Relaxed crystal structures

V12O29 (C2/m), relaxed in r2SCAN+U:
{"group": "C2/m", "cell": {"a": 27.994, "b": 3.591, "c": 10.134, "beta": 101.95}, "sites": [["V", "4i", 0.0616, 0, 0.091], ["V", "4i", 0.1497, 0, 0.3461], ["V", "4i", 0.1786, 0, 0.0293], ["V", "4i", 0.3044, 0, 0.2111], ["V", "4i", 0.3924, 0, 0.4639], ["V", "4i", 0.4159, 0, 0.142], ["O", "2a", 0, 0, 0], ["O", "4i", 0.0575, 0, 0.244], ["O", "4i", 0.098, 0, 0.9048], ["O", "4i", 0.1249, 0, 0.5192], ["O", "4i", 0.1392, 0, 0.1631], ["O", "4i", 0.1928, 0, 0.8445], ["O", "4i", 0.2062, 0, 0.3901], ["O", "4i", 0.2342, 0, 0.1214], ["O", "4i", 0.2994, 0, 0.3629], ["O", "4i", 0.3332, 0, 0.0105], ["O", "4i", 0.3688, 0, 0.6334], ["O", "4i", 0.378, 0, 0.2744], ["O", "4i", 0.429, 0, 0.9553], ["O", "4i", 0.449, 0, 0.5001], ["O", "4i", 0.4688, 0, 0.228]]}

V12O29 (Pm), relaxed in r2SCAN+U:
{"group": "Pm", "cell": {"a": 11.543, "b": 3.564, "c": 12.857, "beta": 90.06}, "sites": [["V", "1a", 0.101, 0, 0.9635], ["V", "1a", 0.3978, 0, 0.9823], ["V", "1b", 0.9029, 0.5, 0.0507], ["V", "1b", 0.6005, 0.5, 0.054], ["V", "1a", 0.1043, 0, 0.3968], ["V", "1a", 0.396, 0, 0.311], ["V", "1b", 0.8931, 0.5, 0.3848], ["V", "1b", 0.5985, 0.5, 0.3779], ["V", "1a", 0.1054, 0, 0.6782], ["V", "1a", 0.4041, 0, 0.6391], ["V", "1b", 0.8926, 0.5, 0.7177], ["V", "1b", 0.5989, 0.5, 0.7251], ["O", "1a", 0.1077, 0, 0.8376], ["O", "1a", 0.3989, 0, 0.8602], ["O", "1a", 0.937, 0, 0.0147], ["O", "1a", 0.5694, 0, 0.0192], ["O", "1a", 0.2434, 0, 0.0094], ["O", "1b", 0.9132, 0.5, 0.1732], ["O", "1b", 0.5987, 0.5, 0.1765], ["O", "1b", 0.071, 0.5, 1.0012], ["O", "1b", 0.4292, 0.5, 1.0188], ["O", "1b", 0.7528, 0.5, 0.0246], ["O", "1a", 0.3892, 0, 0.1884], ["O", "1a", 0.9359, 0, 0.357], ["O", "1a", 0.5662, 0, 0.3435], ["O", "1a", 0.2427, 0, 0.3469], ["O", "1b", 0.8838, 0.5, 0.5071], ["O", "1b", 0.6058, 0.5, 0.4997], ["O", "1b", 0.07, 0.5, 0.3651], ["O", "1b", 0.4263, 0.5, 0.3469], ["O", "1b", 0.7492, 0.5, 0.3404], ["O", "1a", 0.1103, 0, 0.524], ["O", "1a", 0.3996, 0, 0.5157], ["O", "1a", 0.9251, 0, 0.6841], ["O", "1a", 0.5711, 0, 0.6883], ["O", "1a", 0.2632, 0, 0.6815], ["O", "1b", 0.8936, 0.5, 0.8407], ["O", "1b", 0.6026, 0.5, 0.8479], ["O", "1b", 0.0684, 0.5, 0.683], ["O", "1b", 0.4376, 0.5, 0.6752], ["O", "1b", 0.7454, 0.5, 0.6843]]}

GeVO4 (I41md), relaxed in r2SCAN+U:
{"group": "I4_1md", "cell": {"a": 6.237, "c": 5.897}, "sites": [["Ge", "4a", 0, 0, 0], ["V", "4a", 0, 0, 0.5023], ["O", "8b", 0, 0.3007, 0.4889], ["O", "8b", 0, 0.3056, 0.0048]]}
